Relaxed structures: R-3m B6As(0001) on Fm-3m CaTe(100)

3 cells of B6As(0001) on 5 of CaTe(100), with [11-20] along [001]; the film is strained by +3.8% and −0.2% in the plane and −0.6% along its normal. The learned potential PET-MAD placed the film on the substrate, for up to three pairs of terminations. DFT then relaxed up to 6 Å on each side of the interface, with the rest of the substrate held and the rest of the film rigid, and the same atoms of each slab alone.

The interface (30 As, 180 B, 30 Ca and 30 Te atoms), relaxed in r2SCAN+rVV10:
270
Lattice="4.497 4.497 0 -13.491 8.994 0 0 0 50.4" pbc="T T F"
Te -4.494 4.496 7.003
Te 0.003 4.496 7.003
Te -13.488 8.993 7.003
Te -8.991 8.993 7.003
Te -4.494 8.993 7.003
Ca -2.244 2.248 7.168
Ca -6.741 6.745 7.168
Ca -2.244 6.745 7.168
Ca -11.238 11.242 7.168
Ca -6.741 11.242 7.168
Ca -4.49 4.5 10.209
Ca 0.007 4.5 10.209
Ca -13.484 8.997 10.209
Ca -8.987 8.997 10.209
Ca -4.49 8.997 10.209
Te -2.246 2.25 10.261
Te 2.251 2.25 10.261
Te -6.743 6.747 10.261
Te -2.246 6.747 10.261
Te -6.743 11.244 10.261
Te 0 0 13.414
Ca -2.248 2.249 13.414
Ca 2.248 2.248 13.414
Te -4.497 4.497 13.414
Te 0 4.497 13.414
Ca -6.745 6.746 13.414
Ca -2.248 6.746 13.414
Te -8.994 8.994 13.414
Te -4.497 8.994 13.414
Ca -6.745 11.243 13.414
Ca 0 0 16.594
Te -2.248 2.249 16.594
Te 2.248 2.248 16.594
Ca -4.497 4.497 16.594
Ca 0 4.497 16.594
Te -6.745 6.746 16.594
Te -2.248 6.746 16.594
Ca -8.994 8.994 16.594
Ca -4.497 8.994 16.594
Te -6.745 11.243 16.594
Te 4.46 4.486 19.69
Te 0.163 4.626 19.711
Ca -2.171 6.787 19.727
Te -9.184 8.831 19.708
Ca 2.215 2.22 19.757
Ca -2.093 2.41 19.794
Te -4.46 4.571 19.797
Ca -6.823 6.742 19.83
Ca -6.911 11.055 19.757
Te -4.52 8.938 19.851
Ca -0.045 0.067 22.781
Ca 0.518 4.87 22.823
Ca -9.526 8.607 22.844
Te -7.417 10.876 22.832
Te -1.975 6.674 22.86
Ca -4.468 4.822 22.968
Te -11.19 11.26 23.034
Te -1.76 2.793 23.117
Ca -4.632 8.733 23.118
Te -7.133 6.711 23.254
B -7.543 9.965 25.045
B 1.286 1.937 25.102
B -0.389 2.323 25.141
B -1.332 6.891 25.143
B -7.135 8.282 25.128
B 0.12 0.684 25.185
B -4.621 3.58 25.243
B -5.89 9.486 25.185
B -1.676 8.51 25.313
As 1.43 5.173 25.53
As -10.49 8.241 25.506
As -4.491 6.733 25.574
B -8.598 8.825 26.042
B 0.798 3.328 26.1
B 0.107 6.575 26.126
B -6.51 10.856 26.137
B -1.207 1.232 26.2
B -2.674 7.361 26.179
B -5.82 8.087 26.234
B -11.902 9.56 26.15
B -5.079 4.898 26.278
B 1.991 2.178 26.749
B -8.151 10.416 26.707
B 0.004 0.151 26.834
B -0.757 2.854 26.799
B -3.966 3.686 26.843
B -1.504 6.167 26.778
B -7.449 7.685 26.784
B -2.191 8.946 26.889
B -5.439 9.68 26.858
As -9.579 11.747 27.214
As -2.081 4.27 27.264
As -8.067 5.811 27.296
B 0.72 2.822 27.846
B -8.127 8.976 27.821
B -0.66 1.433 27.89
B -5.24 4.338 27.942
B -0.29 6.963 27.866
B -2.13 7.451 27.889
B -6.277 8.485 27.9
B -12.275 9.969 27.867
B -6.746 10.354 27.857
B 1.132 4.173 28.993
B 2.519 5.55 29.012
B -4.853 5.673 29.033
B 0.667 6.014 29.006
B -3.477 7.051 29.008
B -5.339 7.527 29.026
B -9.473 8.562 28.981
B -11.323 9.03 29.009
B -6.359 11.68 28.999
As -9.545 11.723 29.633
As -2.046 4.24 29.66
As -8.04 5.744 29.676
B -2.619 2.314 30.078
B 2.567 4.139 30.085
B -0.132 4.821 30.078
B -3.429 5.638 30.085
B -6.128 6.32 30.078
B -9.425 7.137 30.085
B -4.118 8.31 30.078
B -10.114 9.809 30.078
B -7.627 12.316 30.078
B 0.315 6.372 30.75
B -5.681 7.871 30.75
B -11.677 9.37 30.75
B -1.484 1.194 30.752
B 1.003 3.703 30.751
B -4.993 5.202 30.751
B -2.982 7.189 30.752
B -8.978 8.688 30.752
B -6.492 11.198 30.751
As 0.43 1.78 31.182
As -1.069 7.776 31.182
As -7.065 9.275 31.182
B -2.75 1.838 31.822
B 2.215 4.489 31.821
B 0.357 4.954 31.823
B -3.781 5.987 31.821
B -5.639 6.453 31.823
B -9.777 7.487 31.821
B -4.249 7.834 31.822
B -11.635 7.952 31.823
B -10.245 9.333 31.822
B -2.361 3.178 32.943
B 3.164 3.527 32.946
B -0.975 4.559 32.943
B -2.832 5.026 32.946
B -6.971 6.058 32.943
B -8.828 6.525 32.946
B -3.86 9.174 32.943
B -9.856 10.673 32.943
B -8.47 12.054 32.943
As 0.453 1.738 33.584
As -1.046 7.734 33.584
As -7.042 9.233 33.584
B -0.931 3.139 34.019
B -3.63 3.822 34.013
B -6.927 4.638 34.019
B -1.62 5.811 34.013
B -7.616 7.31 34.013
B -5.129 9.818 34.013
B -8.426 10.634 34.019
B -11.125 11.317 34.013
B -9.115 13.306 34.013
B -2.495 2.704 34.686
B 2.813 3.874 34.684
B -0.484 4.691 34.686
B -3.183 5.373 34.684
B -6.48 6.19 34.686
B -9.179 6.872 34.684
B -3.994 8.7 34.686
B -9.99 10.199 34.686
B -7.979 12.186 34.686
As 1.429 5.277 35.117
As -4.567 6.776 35.117
As -10.563 8.275 35.117
B -1.283 3.489 35.756
B -3.14 3.954 35.758
B -7.279 4.988 35.756
B -1.751 5.335 35.757
B -7.747 6.834 35.757
B -4.639 9.95 35.758
B -8.778 10.984 35.756
B -10.635 11.449 35.758
B -9.246 12.83 35.757
B 0.137 0.679 36.877
B 1.523 2.06 36.877
B -0.334 2.528 36.88
B -4.473 3.559 36.877
B -1.362 6.675 36.877
B -7.358 8.174 36.877
B -1.833 8.524 36.88
B -5.972 9.555 36.877
B -7.829 10.023 36.88
As 1.452 5.236 37.519
As -4.544 6.735 37.519
As -10.54 8.234 37.519
B -1.132 1.324 37.947
B 0.879 3.313 37.947
B -5.117 4.812 37.947
B -2.631 7.32 37.947
B -8.627 8.819 37.947
B -6.616 10.808 37.947
B 0.068 6.637 37.954
B -5.928 8.136 37.954
B -11.924 9.635 37.954
B 0.003 0.206 38.62
B 2.014 2.193 38.621
B -0.684 2.875 38.619
B -3.982 3.692 38.621
B -1.496 6.202 38.62
B -7.492 7.701 38.62
B -2.183 8.871 38.619
B -5.481 9.688 38.621
B -8.179 10.37 38.619
As -2.069 4.277 39.007
As -8.065 5.777 39.007
As -9.564 11.773 39.007
B -0.649 1.456 39.687
B 0.746 2.843 39.686
B -5.25 4.342 39.686
B -0.284 6.983 39.682
B -2.148 7.452 39.687
B -6.28 8.482 39.682
B -8.144 8.951 39.687
B -12.276 9.981 39.682
B -6.749 10.338 39.686
B 1.137 4.167 40.82
B 2.525 5.556 40.818
B -4.859 5.666 40.82
B 0.656 6.036 40.817
B -3.471 7.055 40.818
B -5.34 7.535 40.817
B -9.467 8.554 40.818
B -11.336 9.034 40.817
B -6.358 11.662 40.82
As -2.033 4.232 41.406
As -8.029 5.731 41.406
As -9.528 11.727 41.406
B -2.618 2.368 41.871
B 2.603 4.093 41.877
B -0.168 4.813 41.874
B -3.393 5.591 41.877
B -6.164 6.312 41.874
B -9.389 7.09 41.877
B -4.117 8.364 41.871
B -10.113 9.863 41.871
B -7.663 12.308 41.874
B -1.393 1.221 42.533
B 0.979 3.589 42.534
B -5.017 5.088 42.534
B 0.224 6.471 42.526
B -2.892 7.217 42.533
B -5.772 7.97 42.526
B -8.888 8.716 42.533
B -11.768 9.469 42.526
B -6.516 11.084 42.534
As 0.409 1.786 43.345
As -1.09 7.782 43.345
As -7.086 9.281 43.345
B 2.099 4.601 43.427
B 0.543 5.019 43.412
B -3.897 6.099 43.427
B 1.68 6.157 43.413
B -5.453 6.518 43.412
B -9.893 7.599 43.427
B -4.316 7.656 43.413
B -11.449 8.017 43.412
B -10.312 9.155 43.413

The strained slab of R-3m B6As(0001) alone (30 As and 180 B atoms), relaxed in r2SCAN+rVV10:
210
Lattice="4.497 4.497 0 -13.491 8.994 0 0 0 32" pbc="T T F"
B 0.199 0.867 6.907
B 1.319 1.987 6.907
B -0.213 2.399 6.907
B -4.677 3.485 6.908
B -1.299 6.863 6.907
B -7.295 8.361 6.905
B -1.712 8.394 6.907
B -6.176 9.481 6.905
B -7.707 9.893 6.905
As 1.469 5.214 7.021
As -4.527 6.713 7.021
As -10.523 8.212 7.021
B -1.221 1.293 7.806
B 0.894 3.407 7.806
B -5.102 4.906 7.807
B 0.147 6.537 7.804
B -2.719 7.288 7.806
B -5.849 8.036 7.802
B -8.715 8.787 7.804
B -11.846 9.535 7.804
B -6.601 10.901 7.805
B -0.002 0.146 8.462
B 2.04 2.188 8.462
B -0.725 2.911 8.466
B -3.956 3.687 8.463
B -1.5 6.142 8.463
B -7.496 7.641 8.46
B -2.224 8.906 8.467
B -5.455 9.682 8.46
B -8.219 10.405 8.465
As -2.086 4.272 8.931
As -8.082 5.771 8.93
As -9.58 11.766 8.929
B -0.642 1.451 9.52
B 0.736 2.828 9.521
B -5.26 4.327 9.522
B -0.287 6.97 9.518
B -2.14 7.445 9.521
B -6.282 8.469 9.516
B -8.136 8.944 9.52
B -12.279 9.968 9.518
B -6.758 10.323 9.521
B 1.134 4.17 10.652
B 2.516 5.547 10.65
B -4.862 5.67 10.652
B 0.663 6.017 10.656
B -3.48 7.046 10.65
B -5.334 7.517 10.656
B -9.476 8.545 10.65
B -11.33 9.015 10.656
B -6.362 11.665 10.652
As -2.054 4.231 11.317
As -8.05 5.729 11.316
As -9.549 11.726 11.316
B -2.625 2.306 11.725
B 2.561 4.131 11.732
B -0.138 4.814 11.725
B -3.435 5.63 11.732
B -6.134 6.313 11.725
B -9.431 7.129 11.732
B -4.124 8.302 11.725
B -10.12 9.801 11.725
B -7.633 12.309 11.725
B -1.489 1.186 12.399
B 0.997 3.696 12.398
B -4.999 5.195 12.398
B 0.309 6.365 12.397
B -2.988 7.182 12.399
B -5.687 7.864 12.397
B -8.985 8.681 12.399
B -11.683 9.363 12.397
B -6.498 11.191 12.398
As 0.423 1.772 12.829
As -1.075 7.768 12.829
As -7.072 9.267 12.829
B 2.209 4.481 13.468
B 0.351 4.946 13.47
B -3.787 5.98 13.468
B 1.741 6.327 13.469
B -5.645 6.445 13.47
B -9.783 7.479 13.468
B -4.255 7.826 13.469
B -11.641 7.944 13.47
B -10.251 9.325 13.469
B -2.367 3.17 14.59
B 3.158 3.52 14.592
B -0.981 4.551 14.59
B -2.838 5.019 14.592
B -6.977 6.05 14.59
B -8.834 6.518 14.592
B -3.866 9.166 14.59
B -9.862 10.665 14.59
B -8.476 12.046 14.59
As 0.447 1.73 15.231
As -1.052 7.726 15.231
As -7.048 9.225 15.231
B -0.937 3.132 15.666
B -3.636 3.814 15.66
B -6.933 4.631 15.666
B -1.626 5.804 15.66
B -7.622 7.303 15.66
B -5.135 9.81 15.66
B -8.432 10.627 15.666
B -11.131 11.309 15.66
B -9.121 13.299 15.66
B -2.501 2.696 16.332
B 2.807 3.866 16.331
B -0.49 4.684 16.333
B -3.189 5.365 16.331
B -6.486 6.183 16.333
B -9.185 6.864 16.331
B -4 8.692 16.332
B -9.996 10.191 16.332
B -7.985 12.178 16.333
As 1.423 5.27 16.764
As -4.573 6.769 16.764
As -10.569 8.268 16.764
B -1.289 3.481 17.403
B -3.146 3.947 17.404
B -7.285 4.98 17.403
B -1.757 5.328 17.404
B -7.753 6.827 17.404
B -4.645 9.943 17.404
B -8.784 10.976 17.403
B -10.641 11.442 17.404
B -9.252 12.823 17.404
B 0.131 0.672 18.524
B 1.517 2.053 18.524
B -0.34 2.52 18.527
B -4.479 3.552 18.524
B -1.368 6.668 18.524
B -7.364 8.167 18.524
B -1.839 8.516 18.527
B -5.978 9.548 18.524
B -7.835 10.015 18.527
As 1.446 5.228 19.166
As -4.55 6.727 19.166
As -10.546 8.226 19.166
B -1.138 1.316 19.594
B 0.873 3.305 19.594
B -5.123 4.804 19.594
B 0.062 6.629 19.601
B -2.637 7.312 19.594
B -5.934 8.128 19.601
B -8.633 8.811 19.594
B -11.93 9.627 19.601
B -6.622 10.8 19.594
B -0.003 0.198 20.267
B 2.008 2.185 20.268
B -0.69 2.867 20.266
B -3.988 3.684 20.268
B -1.502 6.194 20.267
B -7.498 7.693 20.267
B -2.189 8.863 20.266
B -5.487 9.68 20.268
B -8.185 10.362 20.266
As -2.075 4.27 20.654
As -8.071 5.769 20.654
As -9.57 11.765 20.654
B -0.655 1.448 21.334
B 0.74 2.836 21.333
B -5.256 4.335 21.333
B -0.29 6.975 21.329
B -2.154 7.444 21.334
B -6.286 8.474 21.329
B -8.15 8.943 21.334
B -12.282 9.973 21.329
B -6.755 10.331 21.333
B 1.131 4.159 22.467
B 2.519 5.549 22.465
B -4.865 5.658 22.467
B 0.65 6.028 22.464
B -3.477 7.048 22.465
B -5.346 7.527 22.464
B -9.473 8.547 22.465
B -11.342 9.026 22.464
B -6.364 11.654 22.467
As -2.039 4.225 23.053
As -8.035 5.724 23.053
As -9.534 11.72 23.053
B -2.624 2.36 23.518
B 2.597 4.085 23.524
B -0.174 4.805 23.521
B -3.399 5.584 23.524
B -6.17 6.304 23.521
B -9.395 7.083 23.524
B -4.123 8.356 23.518
B -10.119 9.855 23.518
B -7.669 12.3 23.521
B -1.399 1.213 24.18
B 0.973 3.581 24.181
B -5.023 5.08 24.181
B 0.218 6.463 24.173
B -2.898 7.209 24.18
B -5.778 7.962 24.173
B -8.894 8.708 24.18
B -11.774 9.461 24.173
B -6.522 11.076 24.181
As 0.403 1.778 24.992
As -1.096 7.774 24.992
As -7.092 9.273 24.992
B 2.093 4.593 25.075
B 0.537 5.012 25.059
B -3.903 6.092 25.075
B 1.674 6.15 25.06
B -5.459 6.511 25.059
B -9.899 7.591 25.075
B -4.322 7.649 25.06
B -11.455 8.009 25.059
B -10.318 9.148 25.06
